Relaxed point defects in ZnTe (P63mc)

Each is one defect in a periodic cell, named by the atoms that it adds and removes. Nearby atoms may have rearranged, and its site needn't be the most stable one. Unless it was free, the lattice is the bulk crystal's, which may come from another functional.

One interstitial S atom (STe24Zn24), relaxed in r2SCAN+rVV10:
49
Lattice="8.5763 0 -7.0635 -4.2882 7.4273 -7.0635 4.2882 7.4273 7.0635" pbc="T T T"
S 5.225 6.897 -11.211
Zn 4.11 5.041 -10.421
Zn 6.162 8.907 -10.403
Te 2.069 8.637 -7.897
Te 4.266 4.918 -7.835
Te 6.402 8.701 -7.826
Zn 8.517 2.46 -6.97
Zn 2.126 6.17 -6.993
Zn 6.407 6.189 -7.045
Zn -0.082 9.86 -6.982
Zn 4.201 9.877 -7.007
Zn 8.561 9.935 -6.964
Te -1.17 6.301 -4.897
Te 4.26 2.506 -4.358
Te 8.389 2.726 -4.36
Te 6.452 6.334 -4.403
Te 4.201 9.871 -4.386
Te 6.255 13.638 -4.389
Te 2.29 6.176 -4.349
Te -0.137 9.919 -4.336
Te 8.613 10.046 -4.339
Zn 4.18 12.34 -3.61
Zn 2.153 1.232 -3.473
Zn 6.383 1.254 -3.476
Zn 4.43 4.966 -3.457
Zn 2.033 8.664 -3.479
Zn 10.715 8.704 -3.463
Zn 6.438 8.792 -3.498
Zn 0.25 4.747 -3.407
Zn 8.529 5.142 -3.435
Te 4.41 12.264 -1.021
Te 2.071 1.21 -0.855
Te 6.399 8.621 -0.862
Te -0.03 4.929 -0.842
Te 4.251 4.918 -0.826
Te 8.538 4.943 -0.82
Te 2.084 8.653 -0.842
Te 10.667 8.673 -0.832
Te -0.046 12.385 -0.83
Zn 2.236 13.476 -0.261
Zn 2.108 6.174 0.047
Zn 4.259 9.859 0.001
Zn 6.381 6.159 0.069
Zn 10.674 6.208 0.066
Zn 8.508 9.863 0.08
Te 4.311 9.813 2.639
Te 2.117 6.246 2.685
Te 6.343 6.193 2.689
Zn 4.221 4.955 3.588

One interstitial S atom (STe24Zn24, charge +2), relaxed in r2SCAN+rVV10:
49
Lattice="8.5763 0 -7.0635 -4.2882 7.4273 -7.0635 4.2882 7.4273 7.0635" pbc="T T T"
Zn 4.32 5.055 -10.511
Zn 1.815 8.547 -10.346
Te 4.285 4.988 -7.899
Te 6.423 8.656 -7.89
Te 2.099 8.656 -7.818
Zn 4.278 9.9 -7.053
Zn 8.558 9.942 -7.06
Zn 2.128 6.166 -6.976
Zn 6.439 6.182 -6.999
Te 8.184 1.837 -4.767
Te 4.257 2.537 -4.428
Te -2.098 6.237 -4.384
Te 2.234 6.164 -4.355
Te 6.541 6.202 -4.372
Te 0.232 9.931 -4.374
Te 4.323 9.947 -4.408
Te 8.549 10.035 -4.435
Te 6.433 13.607 -4.409
S 9.931 3.344 -4.23
Zn 10.66 8.824 -3.588
Zn 2.145 1.288 -3.482
Zn 0.033 5.004 -3.469
Zn 6.462 8.685 -3.505
Zn 0.088 12.439 -3.502
Zn 4.279 12.386 -3.46
Zn 4.404 4.964 -3.445
Zn 8.737 5.218 -3.35
Zn 2.281 8.596 -3.429
Zn -1.905 8.699 -3.403
Te 10.562 8.627 -0.995
Te 2.151 1.23 -0.866
Te 6.39 8.687 -0.882
Te -0.029 12.41 -0.878
Te -0.012 4.947 -0.833
Te 4.305 4.956 -0.831
Te 8.532 4.96 -0.803
Te 2.132 8.682 -0.836
Te 4.277 12.395 -0.839
Zn -0.107 2.401 -0.314
Zn 2.153 6.19 -0.01
Zn 10.694 6.187 0.003
Zn 4.275 9.92 0.022
Zn 8.518 9.93 -0.012
Zn 2.119 13.604 0.031
Zn 4.239 2.507 0.077
Zn 6.41 6.245 0.063
Te 2.293 6.371 2.609
Te 6.493 6.26 2.678
Te 4.312 9.952 2.658

One interstitial S atom (STe24Zn24, charge -1, atomic moments summing to 0.7 μB), relaxed in r2SCAN+rVV10:
49
Lattice="8.5763 0 -7.0635 -4.2882 7.4273 -7.0635 4.2882 7.4273 7.0635" pbc="T T T"
S 4.269 7.425 -13.127
Zn 4.296 5.052 -10.552
Zn 2.19 8.62 -10.547
Zn 6.459 8.598 -10.541
Te 4.218 5.033 -7.903
Te 6.412 8.616 -7.897
Te 2.177 8.681 -7.894
Zn 6.447 6.129 -7.021
Zn 2.043 6.198 -6.984
Zn 4.302 9.927 -7
Zn 8.53 9.856 -7.039
Zn -2.314 6.364 -6.903
Te 4.385 2.511 -4.468
Te 6.496 6.217 -4.376
Te 0.007 9.891 -4.399
Te 4.272 9.892 -4.352
Te 8.549 9.983 -4.431
Te 8.623 2.512 -4.307
Te 2.179 6.158 -4.346
Te -1.96 6.084 -4.23
Te 6.257 13.525 -4.229
Zn 2.26 1.248 -3.608
Zn 4.364 4.963 -3.515
Zn 2.143 8.639 -3.488
Zn 6.456 8.696 -3.496
Zn 8.628 5.007 -3.41
Zn 0.121 4.857 -3.33
Zn 4.176 12.318 -3.323
Te 2.354 1.325 -1.028
Te 10.506 8.76 -1.043
Te 4.314 5.003 -0.875
Te 2.094 8.622 -0.854
Te 6.354 8.681 -0.858
Te -0.032 12.297 -0.932
Te 8.657 4.99 -0.791
Te -0.002 4.791 -0.727
Te 4.142 12.396 -0.721
Zn -0.003 2.145 -0.015
Zn 4.372 2.548 0.022
Zn 2.105 6.134 0.023
Zn 6.472 6.186 0.024
Zn 8.472 9.986 -0.035
Zn 4.214 9.9 0.053
Zn 10.841 6.372 0.151
Te 2.164 6.21 2.651
Te 6.437 6.176 2.655
Te 4.336 9.873 2.675
Zn 2.112 8.712 3.445
Zn 4.3 4.956 3.513

One interstitial S atom (STe24Zn24, charge +1, atomic moments summing to 0.6 μB), relaxed in r2SCAN+rVV10:
49
Lattice="8.5763 0 -7.0635 -4.2882 7.4273 -7.0635 4.2882 7.4273 7.0635" pbc="T T T"
Zn 4.34 5.056 -10.536
Zn 1.796 8.552 -10.39
Te 4.275 4.987 -7.908
Te 2.096 8.658 -7.85
Te 6.42 8.673 -7.879
Zn -2.151 6.214 -6.991
Zn 2.119 6.173 -6.984
Zn 6.427 6.187 -7.005
Zn 4.267 9.897 -7.043
Zn 8.552 9.949 -7.036
Zn 6.393 13.6 -7.046
Te 8.163 1.599 -4.834
Te 4.235 2.558 -4.42
Te 2.223 6.225 -4.358
Te 6.554 6.189 -4.374
Te 4.383 9.912 -4.401
Te 0.267 9.986 -4.375
Te 8.602 10.016 -4.411
Te 6.385 13.553 -4.391
S 9.776 3.264 -4.312
Te -2.076 6.312 -4.342
Zn 2.144 1.297 -3.495
Zn 0.062 5.036 -3.467
Zn 4.383 5.011 -3.473
Zn 6.526 8.679 -3.493
Zn 4.24 12.338 -3.455
Zn 8.739 5.135 -3.382
Zn 2.301 8.668 -3.434
Zn -1.858 8.821 -3.387
Te 10.554 8.616 -0.995
Te 2.164 1.246 -0.875
Te 6.389 8.687 -0.866
Te -0.018 4.948 -0.824
Te 8.528 4.949 -0.811
Te 4.28 4.964 -0.847
Te 2.115 8.67 -0.828
Te -0.009 12.426 -0.847
Te 4.263 12.388 -0.831
Zn -0.109 2.398 -0.337
Zn 2.137 6.183 0.038
Zn 6.395 6.227 0.047
Zn 4.255 9.909 0.033
Zn 8.517 9.932 0.004
Zn 4.255 2.515 0.076
Te 6.492 6.265 2.669
Te 2.29 6.354 2.654
Te 4.332 10.003 2.665
Zn 2.168 8.807 3.459
Zn 4.379 5.039 3.583

One interstitial P atom (PTe24Zn24, charge -3), relaxed in r2SCAN+rVV10:
49
Lattice="8.5763 0 -7.0635 -4.2882 7.4273 -7.0635 4.2882 7.4273 7.0635" pbc="T T T"
P 3.922 7.239 -12.55
Zn 4.159 5.442 -10.902
Zn 2.503 8.352 -10.936
Te 4.254 5.036 -8.075
Te 2.22 8.608 -8.101
Te 6.441 8.653 -7.875
Zn 4.289 2.592 -7.131
Zn 2.038 6.126 -7.144
Zn 6.465 6.119 -7.094
Zn 0.126 9.844 -7.137
Zn 4.24 9.922 -7.072
Zn 8.57 1.952 -6.72
Zn -2.637 6.407 -6.702
Zn 6.477 13.661 -6.662
Te 4.525 2.434 -4.488
Te 2.326 6.099 -4.462
Te 0.081 9.901 -4.483
Te 8.597 10.151 -4.45
Te 6.557 6.287 -4.411
Te 4.208 9.805 -4.401
Te 8.795 2.833 -4.209
Te -1.771 6.202 -4.174
Te 5.784 13.253 -4.014
Zn 2.341 1.235 -3.57
Zn 4.491 4.91 -3.559
Zn 6.501 8.788 -3.561
Zn 2.135 8.534 -3.523
Zn -2.069 8.72 -3.471
Zn 8.739 5.239 -3.365
Zn 0.29 4.92 -3.34
Zn 3.767 12.078 -3.146
Te 10.626 8.7 -1.001
Te -0.097 12.3 -1.008
Te 2.249 1.245 -0.949
Te 4.317 4.938 -0.906
Te 2.126 8.587 -0.887
Te 6.411 8.706 -0.896
Te 8.639 5.037 -0.761
Te 0.018 4.742 -0.744
Te 3.978 12.384 -0.591
Zn 2.089 6.11 0.006
Zn 6.441 6.2 0.012
Zn 0.014 9.905 0.004
Zn 4.252 9.889 0.04
Te 6.315 6.182 2.643
Te 2.195 6.424 2.617
Te 4.447 9.924 2.674
Zn 4.195 4.953 3.474
Zn 2.174 8.918 3.496

One interstitial P atom (PTe24Zn24, charge -1), loosely relaxed in r2SCAN+rVV10:
49
Lattice="8.5763 0 -7.0635 -4.2882 7.4273 -7.0635 4.2882 7.4273 7.0635" pbc="T T T"
Zn 4.312 4.975 -10.54
Zn 4.248 9.932 -8.15
Te 6.497 8.61 -8.014
Te 4.256 4.948 -7.913
Te 2.008 8.531 -7.802
Zn 6.402 6.173 -7.04
Zn 8.566 9.885 -7.008
Zn 2.086 6.095 -6.93
Zn -0.019 9.882 -6.937
Zn 6.478 13.668 -6.885
Te 9.581 2.505 -4.915
Te 4.385 9.988 -4.62
Te -2.074 6.042 -4.454
Te 4.162 2.513 -4.438
Te 6.299 6.369 -4.422
Te 8.581 9.919 -4.372
Te 2.149 6.205 -4.318
Te 0.307 9.907 -4.328
Te 6.475 13.714 -4.289
Zn 0.051 4.899 -3.481
Zn 4.294 4.959 -3.481
Zn -1.69 8.417 -3.532
Zn 10.699 8.633 -3.497
Zn 2.464 8.718 -3.467
Zn 6.352 8.821 -3.483
Zn 4.328 12.32 -3.513
Zn -0.1 12.361 -3.471
Zn 6.21 1.297 -3.403
P 7.838 2.904 -3.295
Zn 8.289 5.19 -3.28
Te 2.223 1.158 -0.969
Te -0.038 4.92 -0.866
Te 10.67 8.649 -0.852
Te 4.275 12.289 -0.861
Te 4.255 4.91 -0.828
Te 2.138 8.608 -0.83
Te 6.391 8.643 -0.849
Te -0.051 12.364 -0.829
Te 8.591 5.138 -0.656
Zn 0.006 2.355 -0.2
Zn 8.529 9.899 0.015
Zn 2.142 13.558 -0.027
Zn 2.097 6.126 0.102
Zn 6.351 6.182 0.126
Zn 4.255 9.842 0.074
Te 6.387 6.134 2.737
Te 2.019 6.169 2.74
Te 4.268 9.855 2.7
Zn 6.41 8.608 3.495

One interstitial P atom (PTe24Zn24, charge +1), relaxed in r2SCAN+rVV10:
49
Lattice="8.5763 0 -7.0635 -4.2882 7.4273 -7.0635 4.2882 7.4273 7.0635" pbc="T T T"
Zn 4.334 5.02 -10.515
Te 4.293 4.984 -7.888
Te 6.425 8.66 -7.905
Te 2.128 8.664 -7.822
Zn 6.618 12.849 -7.6
Zn 2.146 6.19 -6.983
Zn 6.434 6.206 -6.998
Zn 4.281 9.847 -6.975
Zn -0.047 9.87 -7.045
Zn 4.125 2.581 -6.877
P 7.453 14.532 -6.356
Te 8.632 2.536 -4.379
Te -2.121 6.222 -4.378
Te 2.182 6.216 -4.364
Te 6.442 6.256 -4.369
Te 0.026 9.856 -4.435
Te 4.325 9.926 -4.358
Te 4.308 2.545 -4.286
Te 8.641 9.946 -4.33
Te 6.412 13.797 -4.179
Zn 0.036 5.009 -3.477
Zn 8.558 4.979 -3.53
Zn -2.113 8.693 -3.478
Zn 2.173 8.679 -3.465
Zn 6.49 8.722 -3.466
Zn 4.212 12.364 -3.479
Zn 2.152 1.318 -3.449
Zn 4.322 5.024 -3.436
Zn 6.497 1.444 -3.336
Te 0.378 11.958 -1.1
Te 8.488 4.855 -0.904
Te 2.073 1.235 -0.837
Te 4.339 4.933 -0.808
Te 0.047 5.089 -0.846
Te 2.247 8.571 -0.833
Te 6.418 8.697 -0.832
Te 4.307 12.414 -0.842
Te 10.666 8.934 -0.708
Zn 0.055 2.675 0.06
Zn 2.233 6.163 0.106
Zn 6.455 6.245 0.061
Zn 0.075 9.648 0.113
Zn 4.278 9.942 0.068
Zn 2.076 13.605 0.053
Te 6.474 6.284 2.662
Te 4.298 9.959 2.718
Te 2.182 6.203 2.754
Zn 4.383 4.908 3.385
Zn 2.206 8.664 3.632

One interstitial P atom (PTe24Zn24, charge +3), loosely relaxed in r2SCAN+rVV10:
49
Lattice="8.5763 0 -7.0635 -4.2882 7.4273 -7.0635 4.2882 7.4273 7.0635" pbc="T T T"
P 4.282 7.432 -12.641
Te 4.28 4.906 -7.884
Te 2.101 8.632 -7.904
Te 6.422 8.694 -7.908
Zn 6.356 6.231 -7.062
Zn 4.242 9.839 -7.058
Zn 2.168 6.175 -7.046
Zn 0.001 9.935 -7.014
Zn 8.592 9.871 -7.006
Te 8.605 2.419 -4.445
Te 4.264 2.521 -4.386
Te 6.406 6.218 -4.435
Te -2.215 6.272 -4.421
Te 2.166 6.251 -4.423
Te 4.365 9.871 -4.43
Te 8.636 9.855 -4.386
Te 0.103 9.969 -4.385
Te 6.566 13.682 -4.417
Zn 2.172 1.271 -3.453
Zn 4.296 4.982 -3.489
Zn 2.201 8.696 -3.457
Zn 6.5 8.666 -3.464
Zn 0.045 12.426 -3.477
Zn 6.343 1.347 -3.415
Zn 0.303 4.809 -3.42
Zn 8.555 5.254 -3.422
Zn -1.982 8.779 -3.426
Zn 3.957 12.172 -3.396
Zn 8.623 12.235 -3.392
Te 4.24 4.944 -0.874
Te 8.466 4.883 -0.871
Te -0.059 5.039 -0.879
Te 6.429 8.642 -0.852
Te 4.338 12.324 -0.855
Te 2.138 1.252 -0.808
Te 10.699 8.62 -0.817
Te 2.142 8.652 -0.848
Te -0.025 12.361 -0.824
Zn -0.041 2.582 -0.094
Zn 10.591 6.086 -0.065
Zn 2.21 13.564 -0.085
Zn 2.131 6.183 0.014
Zn 6.351 6.185 0.014
Zn 4.287 9.843 0.029
Zn 8.547 9.857 0.06
Te 6.447 6.256 2.65
Te 2.175 6.157 2.659
Te 4.3 9.878 2.671
Zn 2.187 8.624 3.587

One interstitial P atom (PTe24Zn24, charge -2, atomic moments summing to 0.5 μB), loosely relaxed in r2SCAN+rVV10:
49
Lattice="8.5763 0 -7.0635 -4.2882 7.4273 -7.0635 4.2882 7.4273 7.0635" pbc="T T T"
Zn 4.32 5.003 -10.537
Zn 4.152 9.894 -8.28
Te 6.451 8.625 -7.964
Te 4.233 4.984 -7.909
Te 1.853 8.636 -7.77
Zn 2.064 6.192 -6.967
Zn 6.405 6.172 -7.03
Zn 8.545 9.877 -6.986
Zn 6.45 13.685 -6.87
Zn -0.375 9.885 -6.759
Te 4.438 9.96 -4.586
Te 4.138 2.495 -4.466
Te -2.072 6.104 -4.439
Te 6.316 6.348 -4.404
Te 2.159 6.209 -4.332
Te 8.627 9.931 -4.347
Te 6.47 13.727 -4.275
Te 0.449 9.91 -4.208
Zn 0.046 4.925 -3.483
Zn 4.284 4.935 -3.487
Zn -1.604 8.474 -3.459
Zn 10.731 8.605 -3.474
Zn 6.417 8.804 -3.473
Zn 4.346 12.31 -3.524
Zn 6.196 1.319 -3.377
P 7.891 2.843 -3.438
Zn 2.553 8.679 -3.379
Zn -0.059 12.354 -3.418
Zn 8.312 5.11 -3.307
Te 2.114 1.073 -1.136
Te -0.032 4.922 -0.862
Te 4.263 12.316 -0.875
Te 4.242 4.876 -0.838
Te 2.139 8.608 -0.77
Te 6.381 8.647 -0.846
Te 10.666 8.67 -0.829
Te -0.075 12.358 -0.778
Te 8.599 5.101 -0.679
Zn 0.03 2.339 -0.158
Zn 8.515 9.926 -0.002
Zn 2.118 13.567 -0.021
Zn 2.129 6.119 0.11
Zn 6.347 6.144 0.064
Zn 4.245 9.884 0.062
Te 1.308 2.577 2.041
Te 6.401 6.078 2.667
Te 4.244 9.887 2.676
Te 2.048 6.147 2.76
Zn 6.36 8.555 3.366

One interstitial P atom (PTe24Zn24, atomic moments summing to 0.6 μB), loosely relaxed in r2SCAN+rVV10:
49
Lattice="8.5763 0 -7.0635 -4.2882 7.4273 -7.0635 4.2882 7.4273 7.0635" pbc="T T T"
Zn 4.322 4.961 -10.542
Te 6.494 8.614 -7.989
Zn 4.226 9.89 -8.005
Te 4.245 4.924 -7.918
Te 1.993 8.491 -7.778
Zn 6.358 6.175 -7.034
Zn 8.587 9.884 -7.013
Zn 2.078 6.037 -6.925
Zn -0.028 9.882 -6.95
Zn 6.491 13.657 -6.93
Te 9.441 2.393 -4.825
Te 4.377 9.986 -4.638
Te -2.072 6.052 -4.454
Te 4.202 2.52 -4.434
Te 6.292 6.365 -4.426
Te 8.59 9.91 -4.382
Te 2.146 6.197 -4.321
Te 0.279 9.92 -4.342
Te 6.489 13.7 -4.319
Zn 0.048 4.888 -3.49
Zn 4.291 4.964 -3.475
Zn -1.654 8.404 -3.474
Zn 10.715 8.638 -3.509
Zn 2.451 8.713 -3.493
Zn 6.356 8.824 -3.497
Zn 4.339 12.318 -3.524
Zn -0.042 12.385 -3.478
Zn 8.342 5.253 -3.364
Zn 6.166 1.237 -3.332
P 7.829 2.944 -3.175
Te 2.178 1.178 -0.909
Te -0.046 4.98 -0.868
Te 2.146 8.625 -0.859
Te 6.388 8.654 -0.864
Te 10.689 8.653 -0.858
Te 4.263 12.287 -0.878
Te 4.26 4.905 -0.836
Te -0.045 12.355 -0.845
Te 8.578 5.129 -0.725
Zn -0.018 2.469 -0.228
Zn 8.533 9.877 0.007
Zn 2.138 13.549 -0.024
Zn 2.119 6.158 0.055
Zn 6.34 6.2 0.097
Zn 4.255 9.844 0.067
Te 2.068 6.161 2.698
Te 6.427 6.162 2.715
Te 4.293 9.849 2.696
Zn 6.435 8.627 3.536

One interstitial P atom (PTe24Zn24, charge +2, atomic moments summing to 0.6 μB), relaxed in r2SCAN+rVV10:
49
Lattice="8.5763 0 -7.0635 -4.2882 7.4273 -7.0635 4.2882 7.4273 7.0635" pbc="T T T"
Zn 4.381 4.997 -10.527
Te 4.307 4.94 -7.903
Te 2.131 8.649 -7.861
Te 6.421 8.657 -7.911
Zn 6.487 12.987 -7.48
Zn -2.101 6.201 -7.023
Zn 2.169 6.175 -7.005
Zn 6.425 6.201 -7.005
Zn 4.283 9.838 -6.989
Zn -0.029 9.875 -7.035
Zn 4.145 2.528 -6.892
Zn 8.604 9.681 -6.92
P 7.648 14.628 -6.266
Te 8.636 2.551 -4.358
Te -2.096 6.23 -4.392
Te 2.186 6.211 -4.386
Te 6.445 6.241 -4.381
Te 0.049 9.878 -4.41
Te 4.342 9.902 -4.369
Te 4.305 2.543 -4.305
Te 8.64 9.929 -4.307
Te 6.433 13.739 -4.245
Zn 0.059 12.35 -3.616
Zn 0.052 5.003 -3.487
Zn 4.326 5.025 -3.451
Zn 8.565 5.014 -3.511
Zn -2.096 8.702 -3.481
Zn 2.183 8.667 -3.474
Zn 6.496 8.687 -3.459
Zn 4.143 12.32 -3.48
Zn 2.168 1.313 -3.445
Zn 6.476 1.438 -3.383
Te 0.26 12.082 -0.982
Te 8.432 4.873 -0.879
Te 0.025 5.066 -0.855
Te 4.33 12.389 -0.867
Te 2.082 1.25 -0.834
Te 4.312 4.929 -0.825
Te 2.194 8.62 -0.837
Te 6.415 8.682 -0.836
Te 10.684 8.812 -0.734
Zn 0.06 2.668 0.08
Zn 2.211 6.172 0.083
Zn 6.379 6.253 0.085
Zn 4.283 9.922 0.057
Te 2.178 6.198 2.733
Te 6.443 6.278 2.687
Te 4.331 9.96 2.702
Zn 2.241 8.663 3.535

One interstitial F atom (FTe24Zn24, charge -1), relaxed in r2SCAN+rVV10:
49
Lattice="8.5763 0 -7.0635 -4.2882 7.4273 -7.0635 4.2882 7.4273 7.0635" pbc="T T T"
F 4.284 7.424 -13.273
Zn 4.316 5.004 -10.519
Zn 2.213 8.663 -10.526
Zn 6.443 8.67 -10.529
Te 4.243 4.965 -7.886
Te 2.17 8.646 -7.886
Te 6.393 8.613 -7.889
Zn 2.049 6.141 -7.015
Zn 6.457 6.123 -7.029
Zn 8.535 9.839 -7.033
Zn 0.045 9.917 -7.047
Zn 4.284 9.936 -6.999
Zn 8.556 2.069 -6.891
Zn -2.495 6.365 -6.907
Zn 6.657 13.748 -6.932
Te 4.352 2.487 -4.405
Te 2.164 6.193 -4.368
Te 6.473 6.206 -4.376
Te 0.017 9.895 -4.407
Te 4.303 9.932 -4.352
Te 8.587 9.953 -4.404
Te 8.61 2.54 -4.304
Te -2.082 6.186 -4.31
Te 6.415 13.609 -4.313
Zn 2.185 1.252 -3.566
Zn 4.326 4.963 -3.501
Zn 2.167 8.676 -3.474
Zn 6.463 8.687 -3.507
Zn 0.044 4.955 -3.401
Zn 8.622 5.006 -3.41
Zn 4.299 12.389 -3.384
Te 2.229 1.287 -0.949
Te 4.298 4.964 -0.86
Te 6.381 8.668 -0.865
Te 10.607 8.696 -0.945
Te -0.038 12.262 -0.937
Te -0.023 4.79 -0.787
Te 8.657 4.992 -0.789
Te 2.121 8.622 -0.842
Te 4.131 12.433 -0.775
Zn 2.078 6.122 0.006
Zn 6.465 6.174 0.019
Zn 4.251 9.944 0.005
Zn 8.517 9.915 0.022
Te 2.165 6.218 2.649
Te 4.324 9.936 2.649
Te 6.461 6.185 2.66
Zn 4.305 4.954 3.513
Zn 2.171 8.705 3.502

One interstitial F atom (FTe24Zn24, charge +1), loosely relaxed in r2SCAN+rVV10:
49
Lattice="8.5763 0 -7.0635 -4.2882 7.4273 -7.0635 4.2882 7.4273 7.0635" pbc="T T T"
Zn 4.383 4.95 -10.54
Te 4.265 4.958 -7.915
Te 6.412 8.622 -7.912
Te 2.083 8.656 -7.784
Zn 8.478 2.31 -7.132
Zn -2.108 6.15 -7.033
Zn 6.421 6.147 -7.018
Zn -0.071 9.923 -6.973
Zn 4.286 9.884 -7.048
Zn 8.539 9.914 -7.039
Zn 2.129 6.145 -6.948
Te 8.394 1.751 -4.489
Te 4.2 2.559 -4.411
Te -1.99 6.034 -4.387
Te 6.457 6.216 -4.389
Te -0.101 9.938 -4.351
Te 8.533 9.937 -4.411
Te 4.305 10.007 -4.409
Te 6.641 13.82 -4.448
F 9.202 3.679 -4.301
Te 2.193 6.265 -4.327
Zn 2.137 1.222 -3.492
Zn 4.33 5.009 -3.45
Zn -2.08 8.449 -3.454
Zn 6.399 8.688 -3.508
Zn 2.126 8.774 -3.499
Zn 0.055 12.409 -3.475
Zn 4.379 12.465 -3.505
Zn 0.153 4.922 -3.368
Zn 8.717 5.422 -3.398
Zn 6.121 1.344 -3.261
Te 10.609 8.641 -0.969
Te 2.138 1.201 -0.858
Te 8.566 4.944 -0.851
Te 2.102 8.668 -0.867
Te 6.398 8.653 -0.874
Te 0.01 12.388 -0.855
Te 4.325 12.367 -0.888
Te 4.277 4.944 -0.834
Te -0.006 4.859 -0.733
Zn 2.128 6.181 0.031
Zn 6.415 6.186 0.037
Zn 10.718 6.19 -0.037
Zn 4.262 9.887 0.004
Zn 8.529 9.902 0.008
Te 2.319 6.366 2.644
Te 4.372 9.968 2.645
Te 6.506 6.195 2.662
Zn 2.189 8.825 3.473

One interstitial F atom (FTe24Zn24, atomic moments summing to 0.6 μB), loosely relaxed in r2SCAN+rVV10:
49
Lattice="8.5763 0 -7.0635 -4.2882 7.4273 -7.0635 4.2882 7.4273 7.0635" pbc="T T T"
Zn 4.303 4.99 -10.549
Zn 1.988 8.601 -10.476
Te 4.262 4.958 -7.91
Te 6.42 8.65 -7.933
Te 2.089 8.661 -7.875
Zn 8.54 2.372 -7.099
Zn 4.272 9.881 -7.066
Zn -2.165 6.167 -7.003
Zn 2.113 6.176 -6.991
Zn 6.419 6.176 -7.033
Zn -0.055 9.912 -6.995
Zn 8.542 9.907 -7.016
Zn 6.388 13.628 -7.008
Te 8.518 1.731 -4.574
Te 4.297 2.525 -4.404
Te -2.031 6.058 -4.364
Te 2.174 6.238 -4.354
Te 6.446 6.217 -4.395
Te 4.287 9.895 -4.419
Te 8.557 9.95 -4.386
Te -0.041 9.965 -4.363
Te 6.38 13.566 -4.369
F 9.375 3.878 -4.336
Zn 2.207 1.226 -3.513
Zn 4.319 4.986 -3.467
Zn -2.053 8.539 -3.491
Zn 2.127 8.728 -3.496
Zn 6.427 8.68 -3.497
Zn 4.259 12.326 -3.48
Zn 0.116 4.926 -3.399
Zn 8.714 5.432 -3.402
Te 2.158 1.2 -0.892
Te 8.555 4.953 -0.854
Te 6.397 8.65 -0.859
Te 2.111 8.676 -0.862
Te 10.648 8.656 -0.915
Te 0.003 4.901 -0.759
Te 4.26 4.951 -0.839
Te -0.04 12.392 -0.827
Te 4.267 12.369 -0.849
Zn 4.263 9.897 0.028
Zn 8.538 9.896 0.021
Zn 2.133 6.203 0.069
Zn 6.408 6.176 0.051
Te 6.45 6.183 2.678
Te 2.311 6.461 2.666
Te 4.406 9.964 2.661
Zn 2.216 8.877 3.538
Zn 4.278 5.017 3.605

One interstitial Co atom (CoTe24Zn24, charge +3, atomic moments summing to 2.1 μB), relaxed in r2SCAN+rVV10:
49
Lattice="8.5763 0 -7.0635 -4.2882 7.4273 -7.0635 4.2882 7.4273 7.0635" pbc="T T T"
Co 4.342 7.483 -12.829
Zn 4.301 4.876 -10.481
Te 4.276 4.933 -7.889
Te 2.121 8.649 -7.895
Te 6.427 8.668 -7.892
Zn 8.542 2.53 -7.073
Zn 4.245 2.462 -6.989
Zn 2.155 6.191 -6.994
Zn 6.413 6.195 -7.022
Zn 0.014 9.924 -6.99
Zn 4.271 9.883 -7.024
Zn 8.584 9.876 -6.98
Te 8.582 2.432 -4.381
Te 4.257 2.495 -4.366
Te -2.177 6.218 -4.399
Te 2.155 6.224 -4.383
Te 6.417 6.183 -4.401
Te 0.039 9.92 -4.37
Te 4.333 9.899 -4.4
Te 8.596 9.881 -4.364
Te 6.532 13.667 -4.42
Zn 2.11 1.243 -3.497
Zn 0.098 4.902 -3.484
Zn 4.275 4.962 -3.465
Zn 8.581 5.072 -3.477
Zn 6.45 8.643 -3.471
Zn 2.174 8.683 -3.469
Zn 4.207 12.328 -3.489
Zn 0.031 12.392 -3.514
Zn 6.357 1.273 -3.428
Zn -2.061 8.696 -3.422
Te 4.276 4.944 -0.853
Te 8.538 4.92 -0.869
Te -0.027 4.98 -0.87
Te 2.132 8.661 -0.855
Te 6.414 8.652 -0.856
Te 0.001 12.361 -0.856
Te 4.326 12.371 -0.875
Te 2.126 1.241 -0.834
Te 10.694 8.652 -0.848
Zn 10.68 6.144 -0.033
Zn 2.155 6.188 0.019
Zn 6.412 6.192 0.038
Zn 4.281 9.894 0.021
Zn 2.191 13.582 -0.028
Te 2.175 6.171 2.649
Te 6.452 6.22 2.66
Te 4.27 9.908 2.652
Zn 2.162 8.625 3.555

One interstitial Co atom (CoTe24Zn24, charge +1, atomic moments summing to 1.9 μB), loosely relaxed in r2SCAN+rVV10:
49
Lattice="8.5763 0 -7.0635 -4.2882 7.4273 -7.0635 4.2882 7.4273 7.0635" pbc="T T T"
Zn 2.129 8.6 -10.553
Zn 4.243 4.975 -10.539
Zn 6.426 8.653 -10.217
Te 4.228 4.909 -7.918
Te 2.066 8.624 -7.916
Te 6.351 8.629 -7.714
Zn 8.493 2.451 -7.052
Zn -0.085 9.857 -7.052
Zn 2.093 6.149 -7.026
Zn 6.364 6.087 -6.977
Zn 8.553 9.887 -6.973
Zn 6.353 13.58 -7.039
Zn 4.15 9.887 -6.95
Co -2.135 8.675 -5.525
Te 4.329 2.484 -4.424
Te 8.566 2.469 -4.383
Te -2.153 6.187 -4.393
Te 2.152 6.174 -4.399
Te 6.43 6.173 -4.353
Te -0.009 9.9 -4.381
Te 8.573 9.922 -4.353
Te 6.4 13.591 -4.409
Te 4.248 9.898 -4.333
Zn 4.285 4.94 -3.482
Zn 0.032 4.954 -3.507
Zn 8.597 4.974 -3.474
Zn 2.132 8.617 -3.468
Zn 6.422 8.669 -3.489
Zn 10.717 8.664 -3.488
Zn 4.274 12.377 -3.476
Te 2.052 1.178 -1.033
Te -0.072 4.917 -0.871
Te 4.214 4.903 -0.85
Te 8.513 4.897 -0.852
Te 6.357 8.622 -0.856
Te 10.664 8.623 -0.859
Te -0.078 12.336 -0.859
Te 2.069 8.616 -0.847
Te 4.235 12.351 -0.848
Zn 2.07 6.135 0.028
Zn 6.365 6.14 0.017
Zn 8.51 9.848 0.002
Zn 4.212 9.866 0.014
Zn 2.075 13.546 0.006
Te 6.411 6.141 2.651
Te 2.129 6.203 2.663
Te 4.253 9.916 2.651
Zn 6.443 8.662 3.301
Zn 4.248 4.971 3.568
